Relaxed surfaces of CoFe3Nd2Si4 (C222)

Miller indices refer to the conventional cell with roughly a = 5.6 Å, b = 10.4 Å, c = 5.6 Å. A slab's termination, or an adsorbate's site, needn't be the most stable one. Unless it was free, the lattice is the bulk crystal's, which may come from another functional.

A (010) slab (3 Co, 9 Fe, 6 Nd and 12 Si atoms, net moment 2.1 μB), relaxed in r2SCAN:
30
Lattice="5.7492 0 0 0 5.6207 0 0 0 30.5212" pbc="T T F"
Nd 4.301 1.406 8.061
Si 4.263 4.226 9.042
Si 1.449 1.376 9.145
Fe 2.837 2.845 10.286
Fe 0.027 2.862 10.259
Fe 0.023 5.559 10.258
Co 2.872 5.59 10.297
Si 4.314 1.393 11.432
Si 1.455 4.233 11.53
Nd 4.312 4.211 12.734
Nd 1.437 1.411 12.762
Si 4.322 1.382 14.036
Si 1.434 4.235 14.065
Co 0 0 15.261
Fe 2.889 0 15.261
Fe 2.892 2.81 15.261
Fe 5.742 2.81 15.261
Si 1.434 1.386 16.457
Si 4.322 4.238 16.485
Nd 4.312 1.41 17.788
Nd 1.437 4.21 17.759
Si 1.455 1.387 18.991
Si 4.314 4.228 19.089
Co 2.872 0.031 20.224
Fe 2.837 2.776 20.235
Fe 0.023 0.062 20.263
Fe 0.027 2.758 20.262
Si 1.449 4.245 21.376
Si 4.263 1.394 21.479
Nd 4.301 4.214 22.46

A (010) slab (3 Co, 9 Fe, 6 Nd and 12 Si atoms, net moment 4.5 μB), relaxed in r2SCAN with the first 10 atoms held:
30
Lattice="5.7492 0 0 0 5.6207 0 0 0 29.2334" pbc="T T F"
Si 1.442 1.387 12.76
Si 4.307 4.234 12.76
Fe 0 0 13.973
Co 2.875 0 13.973
Fe 0 2.81 13.973
Fe 2.875 2.81 13.973
Si 4.307 1.387 15.185
Si 1.442 4.234 15.185
Nd 1.437 1.411 16.473
Nd 4.312 4.21 16.473
Si 4.407 1.385 8.008
Si 1.342 4.236 8.008
Fe 2.875 0 8.944
Fe 2.875 2.81 8.945
Co 0 0 9.076
Fe 0 2.81 9.071
Si 1.429 1.39 10.156
Si 4.32 4.231 10.156
Nd 4.289 1.413 11.463
Nd 1.461 4.208 11.463
Si 4.323 1.394 17.782
Si 1.426 4.226 17.782
Co 0 0 18.97
Fe 2.875 0 18.977
Fe 0 2.81 18.978
Fe 2.875 2.81 18.982
Si 1.421 1.39 20.195
Si 4.328 4.231 20.195
Nd 4.311 1.418 21.227
Nd 1.439 4.203 21.227

A (131) slab (5 Co, 15 Fe, 10 Nd and 20 Si atoms, net moment 4.2 μB), relaxed in r2SCAN with the first 14 atoms held:
50
Lattice="8.0536 0 0 1.8707 7.8196 0 0 0 27.0663" pbc="T T F"
Fe 5.066 0.808 11.609
Co 6.001 4.718 11.609
Fe 4.04 3.167 12.892
Fe 4.975 7.077 12.892
Si 1.782 3.737 13.248
Si 2.74 7.675 13.235
Nd 7.082 2.388 13.536
Nd 8.026 6.305 13.531
Si 4.31 1.026 13.836
Si 5.275 4.948 13.814
Co 2.079 1.616 14.175
Fe 3.014 5.526 14.175
Fe 0.117 0.065 15.458
Fe 1.053 3.975 15.458
Fe 1.931 1.568 7.951
Fe 2.76 5.476 7.974
Si 8.638 6.156 8.147
Si 7.787 2.137 8.248
Nd 5.056 0.778 8.471
Nd 6.021 4.684 8.479
Si 3.31 3.302 8.653
Si 4.17 7.195 8.687
Fe 1.031 3.981 8.977
Co 1.912 7.817 9.066
Fe 6.981 2.331 10.385
Fe 7.965 6.269 10.357
Si 4.765 2.975 10.665
Si 5.699 6.844 10.666
Nd 2.009 1.578 10.952
Nd 2.962 5.485 10.989
Si 7.332 0.207 11.25
Si 8.222 4.124 11.226
Si 5.917 0.657 15.832
Si 6.864 4.597 15.806
Nd 4.111 3.213 16.091
Nd 5.039 7.109 16.099
Si 1.384 1.828 16.391
Si 2.276 5.741 16.42
Fe 7.194 2.455 16.686
Co 8.103 6.356 16.672
Fe 6.073 4.757 18.034
Fe 5.123 0.816 18.071
Si 2.852 1.503 18.399
Si 3.79 5.407 18.448
Nd 0.139 0.099 18.603
Nd 1.08 4 18.611
Si 6.448 2.589 18.889
Si 7.457 6.469 18.883
Co 4.276 3.205 18.976
Fe 5.259 7.137 19.091
